Relaxed structures from a DFT study of Mg in place of Ti at the head-to-tail 90° domain wall on (101) in tetragonal PbTiO3

They can include metastable forms and reference structures, such as a clean host or a free molecule. Learned potentials proposed many of the starting structures, and made any amorphous part.

The defect with the wall at one place (MgO156Pb52Ti51, charge -2), relaxed in r2SCAN+rVV10:
260
Lattice="5.7218 7.7498 0 -5.7218 7.7498 0 3.3436 -0.0001 37.0891" pbc="T T T"
O -1.317 1.938 0.427
O -4.192 5.813 0.372
O -1.317 5.813 0.426
O 1.529 5.813 0.373
O -4.192 9.688 0.373
O -1.317 9.688 0.427
O 1.529 9.688 0.373
O -1.317 13.563 0.427
O 0.135 3.875 1.794
O 0.135 7.75 1.794
O 5.857 7.75 1.794
O 0.135 11.625 1.794
Ti -0.062 1.938 2.051
Ti -0.062 5.813 2.051
Ti -0.062 9.688 2.051
Ti -0.062 13.562 2.051
Pb 2.692 3.875 2.183
Pb -3.03 7.75 2.183
Pb 2.692 7.75 2.184
Pb 2.692 11.625 2.183
O 1.484 1.938 3.225
O -1.379 5.813 3.242
O 1.484 5.813 3.226
O 4.343 5.813 3.243
O -1.379 9.688 3.242
O 1.484 9.688 3.225
O 4.343 9.688 3.242
O 1.484 13.563 3.225
O 2.799 3.875 4.643
O 2.799 7.75 4.643
O -2.923 7.75 4.642
O 2.799 11.625 4.642
Ti -3.167 5.813 4.919
Ti 2.554 5.813 4.92
Ti -3.167 9.688 4.919
Ti 2.555 9.687 4.919
Pb -0.425 3.875 5.041
Pb -0.425 7.75 5.041
Pb 5.297 7.75 5.041
Pb -0.425 11.625 5.041
O 1.241 1.938 6.088
O -1.61 5.813 6.085
O 1.241 5.813 6.089
O 4.112 5.813 6.086
O -1.61 9.688 6.085
O 1.241 9.687 6.088
O 4.112 9.688 6.085
O 1.241 13.563 6.088
O -0.307 3.875 7.507
O -0.307 7.75 7.507
O 5.415 7.75 7.507
O -0.307 11.625 7.507
Ti -0.552 1.937 7.789
Ti -0.553 5.813 7.789
Ti -0.553 9.688 7.789
Ti -0.552 13.562 7.789
Pb 2.192 3.876 7.922
Pb 2.192 7.75 7.922
Pb -3.529 7.75 7.921
Pb 2.192 11.625 7.921
O 1.009 1.938 8.944
O 1.009 5.813 8.945
O 1.009 9.687 8.944
O 1.01 13.563 8.943
O -1.869 5.813 8.953
O 3.855 5.813 8.956
O -1.868 9.688 8.955
O 3.854 9.687 8.955
O 2.303 3.876 10.37
O 2.302 7.75 10.37
O -3.418 7.751 10.369
O 2.304 11.625 10.369
Ti 2.07 1.938 10.661
Ti 2.069 5.813 10.663
Ti 2.07 9.688 10.661
Ti 2.071 13.563 10.659
Pb -0.909 3.872 10.801
Pb 4.813 7.749 10.802
Pb -0.909 7.753 10.801
Pb -0.908 11.626 10.802
O 0.742 1.937 11.815
O -2.101 5.813 11.814
O 0.739 5.813 11.816
O 3.617 5.813 11.821
O -2.104 9.689 11.818
O 0.742 9.689 11.815
O 3.618 9.687 11.818
O 0.741 13.563 11.811
O -0.799 3.874 13.233
O 4.922 7.75 13.235
O -0.799 7.752 13.233
O -0.8 11.626 13.235
Ti -0.994 5.813 13.538
Ti 4.721 5.813 13.548
Ti -1 9.691 13.549
Ti 4.721 9.685 13.549
Pb 1.751 3.873 13.66
Pb -3.971 7.755 13.655
Pb 1.75 7.754 13.66
Pb 1.75 11.621 13.655
O 0.535 1.942 14.665
O -2.336 5.813 14.7
O 0.541 5.813 14.661
O 3.38 5.813 14.714
O -2.346 9.688 14.709
O 0.535 9.684 14.665
O 3.376 9.688 14.709
O 0.545 13.563 14.655
O 1.9 3.878 16.078
O 1.9 7.749 16.078
O -3.823 7.758 16.07
O 1.899 11.619 16.069
Ti 1.902 1.946 16.387
Ti 1.899 5.813 16.374
Ti 1.902 9.681 16.387
Ti 1.901 13.563 16.368
Pb -0.993 3.868 16.539
Pb -0.993 7.76 16.539
Pb 4.785 7.728 16.584
Pb -0.936 11.65 16.584
O -2.395 5.813 17.529
O 3.307 5.813 17.528
O -2.402 9.667 17.52
O 3.319 9.71 17.52
O 0.497 13.563 17.516
O 0.462 1.96 17.556
O 0.463 5.813 17.552
O 0.462 9.667 17.556
O -0.924 3.892 18.942
O -0.924 7.735 18.942
O 4.79 7.835 18.955
O -0.932 11.542 18.955
Ti -0.685 5.814 19.228
Mg 5.033 5.814 19.218
Ti -0.701 9.682 19.254
Ti 5.021 9.695 19.254
Pb 2.343 3.907 19.362
Pb -3.539 7.676 19.388
Pb 2.343 7.72 19.363
Pb 2.183 11.701 19.388
O 0.621 1.926 20.439
O -2.206 5.814 20.423
O 0.61 5.814 20.43
O -2.245 9.669 20.434
O 0.621 9.701 20.439
O 3.477 9.708 20.434
O 3.417 5.814 20.469
O 0.794 13.564 20.575
O 2.138 3.871 21.863
O -3.548 7.769 21.872
O 2.137 7.756 21.863
O 2.173 11.608 21.872
Ti 2.37 13.563 22.042
Ti 2.418 1.951 22.092
Ti 2.431 5.814 22.072
Pb 5.423 7.675 22.11
Ti 2.418 9.676 22.092
Pb -0.298 11.702 22.11
Pb -0.342 3.886 22.187
Pb -0.342 7.742 22.187
O 0.837 1.934 23.275
O -2.026 5.814 23.276
O 0.813 5.814 23.266
O 3.722 5.814 23.295
O -2.015 9.698 23.3
O 0.838 9.694 23.275
O 3.707 9.679 23.3
O 0.853 13.563 23.318
O -0.494 3.873 24.69
O 5.234 7.745 24.714
O -0.494 7.754 24.69
O -0.487 11.631 24.714
Ti -0.221 5.813 24.908
Ti 5.505 5.813 24.939
Ti -0.212 9.704 24.905
Ti 5.51 9.672 24.905
Pb 2.774 3.874 25.017
Pb -2.946 7.738 24.999
Pb 2.774 7.752 25.017
Pb 2.775 11.638 24.999
O 1.069 1.94 26.126
O -1.805 5.813 26.11
O 1.067 5.813 26.123
O 3.917 5.813 26.121
O -1.801 9.688 26.113
O 1.07 9.687 26.127
O 3.921 9.688 26.113
O 1.071 13.563 26.154
O 2.609 3.876 27.541
O -3.111 7.751 27.544
O 2.609 7.75 27.541
O 2.611 11.626 27.543
Ti 2.889 1.936 27.759
Ti 2.883 5.813 27.77
Ti 2.889 9.691 27.759
Ti 2.882 13.563 27.764
Pb 0.15 3.873 27.858
Pb 0.15 7.753 27.858
Pb 5.874 7.754 27.865
Pb 0.152 11.622 27.865
O 1.302 1.939 28.954
O -1.545 5.813 28.968
O 1.301 5.813 28.954
O 4.176 5.813 28.974
O -1.544 9.688 28.968
O 1.302 9.687 28.954
O 4.178 9.688 28.968
O 1.305 13.563 28.962
O -0.001 3.876 30.382
O -0.001 7.75 30.382
O 5.722 7.751 30.386
O 0 11.625 30.386
Ti 0.27 5.813 30.614
Ti 5.993 5.813 30.618
Ti 0.272 9.687 30.614
Ti 5.994 9.689 30.614
Pb 3.258 3.874 30.719
Pb -2.463 7.75 30.716
Pb 3.258 7.752 30.719
Pb 3.258 11.625 30.716
O 1.572 1.939 31.811
O -1.309 5.813 31.8
O 1.57 5.813 31.81
O 4.413 5.813 31.803
O -1.308 9.687 31.801
O 1.572 9.687 31.811
O 4.413 9.689 31.801
O 1.571 13.563 31.815
O 3.114 3.875 33.227
O -2.608 7.75 33.227
O 3.114 7.75 33.227
O 3.114 11.625 33.227
Ti 3.366 1.937 33.469
Ti 3.367 5.813 33.47
Ti 3.366 9.688 33.469
Ti 3.365 13.563 33.469
Pb 0.635 3.875 33.572
Pb 0.635 7.75 33.572
Pb 6.357 7.75 33.572
Pb 0.635 11.625 33.572
O 1.797 1.938 34.645
O 1.797 5.813 34.644
O 1.797 9.688 34.645
O 1.798 13.563 34.645
O -1.044 5.813 34.661
O 4.678 5.813 34.663
O -1.043 9.687 34.662
O 4.678 9.688 34.662
O 0.483 3.875 36.054
O 0.483 7.75 36.054
O 6.205 7.75 36.054
O 0.483 11.625 36.054
Ti 0.66 5.813 36.321
Ti 6.382 5.813 36.322
Ti 0.66 9.687 36.321
Ti 6.382 9.688 36.321
Pb 3.638 3.875 36.403
Pb -2.083 7.75 36.403
Pb 3.638 7.75 36.403
Pb 3.638 11.625 36.403

The defect with the wall at one place (MgO156Pb52Ti51, charge -2), relaxed in r2SCAN+rVV10:
260
Lattice="5.7218 7.7498 0 -5.7218 7.7498 0 3.1135 -0.0001 37.0891" pbc="T T T"
O 1.318 1.938 0.371
O -1.529 5.813 0.424
O 1.317 5.813 0.371
O 4.193 5.813 0.425
O -1.529 9.688 0.424
O 1.317 9.688 0.371
O 4.193 9.688 0.424
O 1.317 13.563 0.371
O -0.076 3.875 1.792
O -0.076 7.75 1.792
O 5.646 7.75 1.792
O -0.076 11.625 1.792
Ti -0.274 1.938 2.048
Ti -0.275 5.813 2.048
Ti -0.275 9.688 2.048
Ti -0.274 13.562 2.048
Pb 2.478 3.875 2.18
Pb -3.243 7.75 2.18
Pb 2.478 7.75 2.18
Pb 2.478 11.625 2.18
O 1.273 1.938 3.223
O -1.59 5.813 3.24
O 1.273 5.813 3.224
O 4.132 5.813 3.24
O -1.59 9.688 3.24
O 1.273 9.688 3.223
O 4.132 9.688 3.24
O 1.273 13.563 3.223
O 2.59 3.875 4.64
O -3.131 7.75 4.64
O 2.59 7.75 4.64
O 2.59 11.625 4.64
Ti -3.375 5.813 4.915
Ti 2.346 5.813 4.916
Ti -3.376 9.688 4.916
Ti 2.346 9.687 4.916
Pb -0.633 3.875 5.037
Pb -0.633 7.75 5.037
Pb 5.089 7.75 5.037
Pb -0.633 11.625 5.037
O 1.033 1.938 6.086
O -1.817 5.813 6.082
O 1.033 5.813 6.086
O 3.904 5.813 6.082
O -1.817 9.688 6.082
O 1.033 9.687 6.086
O 3.905 9.688 6.082
O 1.033 13.563 6.085
O -0.512 3.875 7.503
O -0.512 7.75 7.503
O 5.21 7.75 7.503
O -0.511 11.625 7.503
Ti -0.756 1.938 7.783
Ti -0.756 5.813 7.783
Ti -0.756 9.688 7.783
Ti -0.756 13.562 7.783
Pb 1.989 3.876 7.918
Pb 1.989 7.75 7.918
Pb -3.732 7.751 7.917
Pb 1.989 11.625 7.917
O 0.805 1.938 8.942
O -2.072 5.813 8.949
O 0.805 5.813 8.943
O -2.071 9.688 8.95
O 0.805 9.687 8.942
O 3.651 9.687 8.95
O 0.806 13.563 8.94
O 3.652 5.813 8.95
O 2.103 3.876 10.366
O 2.103 7.75 10.367
O -3.618 7.751 10.365
O 2.104 11.625 10.365
Ti 1.867 1.938 10.656
Ti 1.865 5.813 10.658
Ti 1.867 9.687 10.656
Ti 1.867 13.563 10.654
Pb -1.109 3.874 10.797
Pb 4.613 7.749 10.797
Pb -1.109 7.752 10.797
Pb -1.109 11.626 10.797
O 0.545 1.937 11.814
O -2.3 5.813 11.809
O 0.542 5.813 11.814
O 3.419 5.813 11.813
O -2.301 9.688 11.811
O 0.545 9.688 11.814
O 3.42 9.687 11.811
O 0.543 13.563 11.809
O -1.004 3.875 13.233
O -1.004 7.751 13.233
O 4.719 7.75 13.233
O -1.003 11.626 13.233
Ti -1.225 5.813 13.533
Ti 4.492 5.813 13.539
Ti -1.227 9.689 13.539
Ti 4.495 9.687 13.539
Pb 1.521 3.874 13.673
Pb -4.204 7.757 13.664
Pb 1.521 7.752 13.673
Pb 1.518 11.619 13.664
O 0.319 1.941 14.68
O -2.556 5.813 14.687
O 0.321 5.813 14.677
O 3.162 5.813 14.694
O -2.561 9.69 14.689
O 0.319 9.685 14.681
O 3.161 9.686 14.689
O 0.325 13.563 14.668
O 1.642 3.877 16.095
O 1.642 7.749 16.095
O -4.08 7.757 16.083
O 1.642 11.619 16.083
Ti 1.488 1.944 16.411
Ti 1.487 5.813 16.403
Ti 1.488 9.683 16.412
Ti 1.496 13.563 16.383
Pb -1.486 7.757 16.538
Pb 4.236 11.62 16.538
Pb 4.273 7.741 16.577
Pb -1.449 11.636 16.577
O -2.728 5.814 17.529
O 2.972 5.813 17.529
O -2.734 9.672 17.517
O 2.987 9.704 17.517
O 0.126 1.955 17.589
O 0.128 5.813 17.589
O 0.126 9.672 17.589
O 0.165 13.563 17.557
O -1.319 7.734 18.95
O 4.402 11.642 18.95
O 4.384 3.788 18.962
O 4.384 7.839 18.962
Ti -1.141 5.814 19.235
Mg 4.568 5.813 19.19
Ti -1.157 9.679 19.26
Ti 4.565 9.698 19.26
Pb 1.88 3.906 19.377
Pb 1.879 7.721 19.377
Pb 1.676 11.717 19.394
Pb 1.675 15.41 19.394
O 3.043 1.924 20.445
O 0.171 5.814 20.443
O 0.185 9.7 20.447
O 3.043 9.703 20.445
O 5.906 9.677 20.447
O 3.081 13.564 20.432
O 2.974 5.814 20.474
O 0.364 13.564 20.541
O 1.687 3.87 21.864
O 1.687 7.757 21.864
O 7.442 7.766 21.87
O 1.72 11.611 21.87
Ti 1.921 13.563 22.046
Ti 1.963 1.946 22.088
Ti 1.978 5.813 22.07
Pb 4.959 7.686 22.119
Ti 1.963 9.681 22.088
Pb -0.763 11.689 22.119
Pb -0.794 3.888 22.176
Pb -0.794 7.739 22.176
O 3.251 1.948 23.3
O 0.362 5.814 23.269
O 3.267 5.814 23.298
O 6.119 5.814 23.307
O 0.383 9.697 23.274
O 3.251 9.679 23.3
O 6.105 9.68 23.274
O 3.243 13.564 23.279
O 4.782 3.881 24.708
O 4.782 7.745 24.708
O -0.945 7.755 24.693
O 4.777 11.622 24.693
Ti -0.669 5.813 24.906
Ti 5.053 5.813 24.934
Ti -0.663 9.701 24.905
Ti 5.059 9.676 24.905
Pb 2.323 3.875 25.014
Pb -3.396 7.74 24.999
Pb 2.323 7.752 25.014
Pb 2.325 11.637 24.999
O 3.472 1.94 26.113
O 0.617 5.813 26.124
O 3.47 5.813 26.121
O 6.343 5.813 26.147
O 0.62 9.688 26.126
O 3.472 9.686 26.113
O 6.341 9.689 26.126
O 3.467 13.563 26.11
O 2.16 3.876 27.541
O 2.16 7.75 27.541
O 7.885 7.751 27.543
O 2.163 11.625 27.543
Ti 2.441 1.936 27.759
Ti 2.437 5.813 27.769
Ti 2.441 9.69 27.759
Ti 2.436 13.563 27.763
Pb -0.296 3.874 27.856
Pb -0.297 7.753 27.856
Pb 5.427 7.754 27.862
Pb -0.295 11.622 27.862
O 3.731 1.938 28.968
O 0.854 5.813 28.953
O 3.729 5.813 28.974
O 6.579 5.813 28.959
O 0.855 9.688 28.953
O 3.731 9.688 28.968
O 6.577 9.689 28.953
O 3.73 13.563 28.968
O 5.276 3.875 30.385
O -0.446 7.75 30.382
O 5.276 7.751 30.385
O 5.275 11.626 30.382
Ti -0.175 5.813 30.614
Ti 5.549 5.813 30.616
Ti -0.173 9.687 30.613
Ti 5.549 9.689 30.613
Pb 2.814 3.874 30.717
Pb -2.908 7.751 30.715
Pb 2.814 7.752 30.717
Pb 2.814 11.625 30.714
O 3.969 1.937 31.8
O 1.126 5.813 31.809
O 3.969 5.813 31.802
O 6.848 5.813 31.813
O 1.127 9.687 31.81
O 3.969 9.689 31.8
O 6.849 9.689 31.81
O 3.968 13.563 31.8
O 2.671 3.875 33.227
O 2.671 7.75 33.227
O 8.392 7.75 33.227
O 2.67 11.625 33.227
Ti 2.923 1.938 33.468
Ti 2.924 5.813 33.468
Ti 2.923 9.688 33.468
Ti 2.922 13.563 33.468
Pb 0.192 3.875 33.569
Pb 0.192 7.75 33.569
Pb 5.914 7.75 33.569
Pb 0.192 11.625 33.569
O 1.354 5.813 34.643
O 7.076 5.813 34.644
O 1.354 9.688 34.643
O 7.076 9.688 34.643
O 4.236 1.938 34.661
O 4.236 5.813 34.662
O 4.236 9.688 34.661
O 4.235 13.563 34.661
O 5.763 3.875 36.053
O 0.041 7.75 36.052
O 5.763 7.75 36.053
O 5.763 11.625 36.052
Ti 0.218 5.813 36.319
Ti 5.939 5.813 36.319
Ti 0.217 9.688 36.319
Ti 5.939 9.688 36.319
Pb 3.194 3.875 36.4
Pb -2.527 7.75 36.4
Pb 3.194 7.75 36.4
Pb 3.194 11.625 36.4

The defect with the wall at one place (MgO156Pb52Ti51, charge -2), relaxed in r2SCAN+rVV10:
260
Lattice="5.7218 7.7498 0 -5.7218 7.7498 0 2.8701 -0.0001 37.0891" pbc="T T T"
O 1.326 1.938 0.371
O -1.52 5.813 0.425
O 1.326 5.813 0.371
O 4.201 5.813 0.425
O -1.52 9.688 0.425
O 1.326 9.688 0.371
O 4.202 9.688 0.425
O 1.326 13.563 0.371
O -0.069 3.875 1.793
O -0.069 7.75 1.793
O 5.653 7.75 1.793
O -0.069 11.625 1.793
Ti -0.267 1.938 2.05
Ti -0.267 5.813 2.05
Ti -0.267 9.688 2.05
Ti -0.267 13.563 2.05
Pb 2.487 3.875 2.183
Pb -3.235 7.75 2.183
Pb 2.487 7.75 2.183
Pb 2.487 11.625 2.183
O 1.279 1.938 3.225
O -1.584 5.813 3.241
O 1.279 5.813 3.225
O 4.138 5.813 3.241
O -1.584 9.688 3.241
O 1.279 9.688 3.225
O 4.138 9.688 3.241
O 1.279 13.563 3.225
O 2.594 3.875 4.642
O -3.128 7.75 4.642
O 2.594 7.75 4.642
O 2.594 11.625 4.642
Ti -3.373 5.813 4.919
Ti 2.349 5.813 4.919
Ti -3.372 9.688 4.919
Ti 2.349 9.688 4.919
Pb -0.629 3.875 5.041
Pb -0.629 7.75 5.041
Pb 5.093 7.75 5.041
Pb -0.629 11.625 5.041
O 1.036 1.938 6.088
O -1.815 5.813 6.084
O 1.036 5.813 6.088
O 3.907 5.813 6.084
O -1.815 9.688 6.084
O 1.035 9.688 6.088
O 3.907 9.688 6.084
O 1.035 13.563 6.088
O -0.513 3.875 7.506
O -0.513 7.75 7.506
O 5.209 7.75 7.506
O -0.513 11.625 7.506
Ti -0.758 1.938 7.787
Ti -0.758 5.813 7.787
Ti -0.758 9.688 7.787
Ti -0.758 13.563 7.787
Pb 1.988 3.875 7.923
Pb -3.734 7.75 7.923
Pb 1.988 7.75 7.923
Pb 1.988 11.625 7.923
O 0.801 1.938 8.945
O 0.802 5.813 8.945
O 0.801 9.688 8.945
O 0.802 13.563 8.945
O -2.075 5.813 8.952
O 3.647 5.813 8.951
O -2.075 9.688 8.952
O 3.647 9.688 8.952
O 2.096 3.876 10.369
O -3.625 7.751 10.369
O 2.096 7.75 10.369
O 2.097 11.625 10.369
Ti 1.86 1.938 10.661
Ti 1.859 5.813 10.66
Ti 1.86 9.687 10.661
Ti 1.859 13.563 10.66
Pb -1.114 3.875 10.803
Pb -1.114 7.751 10.803
Pb 4.607 7.75 10.801
Pb -1.115 11.626 10.801
O 0.537 1.938 11.818
O -2.309 5.813 11.812
O 0.536 5.813 11.816
O 3.413 5.813 11.812
O -2.309 9.689 11.814
O 0.537 9.688 11.818
O 3.412 9.687 11.814
O 0.536 13.563 11.816
O -1.018 3.875 13.236
O -1.018 7.751 13.237
O 4.708 7.75 13.235
O -1.014 11.626 13.235
Ti -1.246 5.813 13.54
Ti 4.478 5.813 13.54
Ti -1.243 9.689 13.542
Ti 4.479 9.687 13.542
Pb 1.507 3.877 13.68
Pb 1.507 7.75 13.68
Pb -4.219 7.757 13.676
Pb 1.503 11.619 13.676
O 0.304 1.938 14.687
O -2.579 5.813 14.689
O 0.3 5.813 14.68
O 3.142 5.813 14.681
O -2.575 9.691 14.689
O 0.304 9.688 14.687
O 3.146 9.685 14.689
O 0.306 13.563 14.683
O 1.612 3.876 16.1
O -4.107 7.755 16.1
O 1.612 7.751 16.1
O 1.615 11.622 16.101
Ti 1.43 1.943 16.42
Ti 1.424 5.814 16.414
Ti 1.431 9.684 16.42
Ti 1.448 13.563 16.393
Pb -1.537 3.866 16.553
Pb 4.185 7.745 16.581
Pb -1.537 7.761 16.553
Pb -1.537 11.632 16.58
O -2.761 5.814 17.543
O 2.926 5.813 17.532
O -2.767 9.682 17.541
O 2.955 9.695 17.541
O 0.088 1.964 17.584
O 0.085 5.814 17.594
O 0.088 9.663 17.584
O 0.129 13.564 17.58
O -1.389 3.892 18.948
O -1.389 7.736 18.948
O 4.357 7.839 18.962
O -1.365 11.538 18.962
Ti -1.396 5.814 19.245
Mg 4.329 5.814 19.174
Ti -1.396 9.681 19.273
Ti 4.325 9.696 19.273
Pb 1.533 3.919 19.392
Pb 1.534 7.708 19.392
Pb 7.019 7.671 19.365
Pb 1.296 11.706 19.365
O 0.007 5.814 20.425
O 0.027 9.673 20.434
O 5.749 9.705 20.433
O 2.882 1.954 20.464
O 2.776 5.814 20.484
O 2.882 9.673 20.464
O 0.186 13.564 20.495
O 2.92 13.564 20.457
O 1.456 3.871 21.86
O 1.456 7.756 21.861
O 7.213 7.767 21.858
O 1.492 11.61 21.858
Ti 1.754 5.813 22.048
Ti 1.688 13.563 22.031
Ti 1.718 1.939 22.073
Pb 4.698 7.708 22.147
Ti 1.718 9.688 22.074
Pb -1.024 11.666 22.148
Pb -1.034 3.897 22.168
Pb -1.034 7.73 22.168
O 3.006 1.952 23.295
O 0.122 5.813 23.263
O 3.032 5.814 23.3
O 5.877 5.813 23.283
O 0.142 9.699 23.265
O 3.006 9.675 23.296
O 5.864 9.679 23.265
O 3.001 13.564 23.281
O 4.544 3.881 24.689
O 4.545 7.746 24.689
O -1.183 7.756 24.687
O 4.539 11.621 24.687
Ti -0.904 5.813 24.897
Ti 4.813 5.813 24.921
Ti -0.904 9.694 24.903
Ti 4.818 9.683 24.903
Pb 2.081 3.876 25.005
Pb -3.636 7.736 24.989
Pb 2.081 7.75 25.004
Pb 2.086 11.64 24.99
O 3.237 1.944 26.107
O 0.382 5.813 26.116
O 3.238 5.813 26.116
O 6.107 5.813 26.13
O 0.383 9.687 26.118
O 3.237 9.682 26.107
O 6.105 9.69 26.117
O 3.231 13.563 26.104
O 1.923 3.877 27.536
O 1.923 7.75 27.536
O 7.648 7.751 27.536
O 1.927 11.625 27.536
Ti 2.205 1.936 27.754
Ti 2.202 5.813 27.763
Ti 2.205 9.69 27.754
Ti 2.202 13.563 27.757
Pb -0.532 3.875 27.853
Pb -0.532 7.75 27.853
Pb 5.191 7.753 27.859
Pb -0.53 11.623 27.859
O 0.618 5.813 28.949
O 0.619 9.688 28.948
O 6.34 9.689 28.948
O 3.494 1.938 28.963
O 3.493 5.813 28.969
O 6.342 5.813 28.951
O 3.494 9.688 28.963
O 3.494 13.563 28.963
O 5.041 3.875 30.379
O -0.681 7.75 30.378
O 5.041 7.751 30.379
O 5.04 11.625 30.378
Ti -0.41 5.813 30.611
Ti 5.313 5.813 30.612
Ti -0.408 9.687 30.61
Ti 5.314 9.689 30.61
Pb 2.579 3.874 30.714
Pb -3.143 7.75 30.712
Pb 2.579 7.751 30.714
Pb 2.579 11.625 30.712
O 3.734 1.938 31.797
O 0.891 5.813 31.806
O 3.734 5.813 31.798
O 6.613 5.813 31.807
O 0.892 9.687 31.806
O 3.734 9.688 31.797
O 6.614 9.689 31.806
O 3.733 13.563 31.797
O 2.436 3.875 33.225
O 2.436 7.75 33.225
O 8.157 7.75 33.224
O 2.435 11.625 33.224
Ti 2.689 1.937 33.467
Ti 2.689 5.813 33.467
Ti 2.689 9.688 33.466
Ti 2.688 13.563 33.466
Pb -0.042 3.875 33.569
Pb -0.042 7.75 33.569
Pb 5.68 7.75 33.569
Pb -0.042 11.625 33.569
O 1.119 5.813 34.642
O 6.841 5.813 34.642
O 1.119 9.688 34.642
O 6.841 9.688 34.642
O 4.001 1.938 34.659
O 4 5.813 34.66
O 4 9.688 34.659
O 4 13.562 34.659
O 5.528 3.875 36.052
O -0.194 7.75 36.052
O 5.528 7.75 36.052
O 5.528 11.625 36.052
Ti -0.016 5.813 36.32
Ti 5.705 5.813 36.32
Ti -0.016 9.688 36.32
Ti 5.705 9.688 36.32
Pb 2.961 3.875 36.402
Pb -2.76 7.75 36.402
Pb 2.961 7.75 36.402
Pb 2.961 11.625 36.402
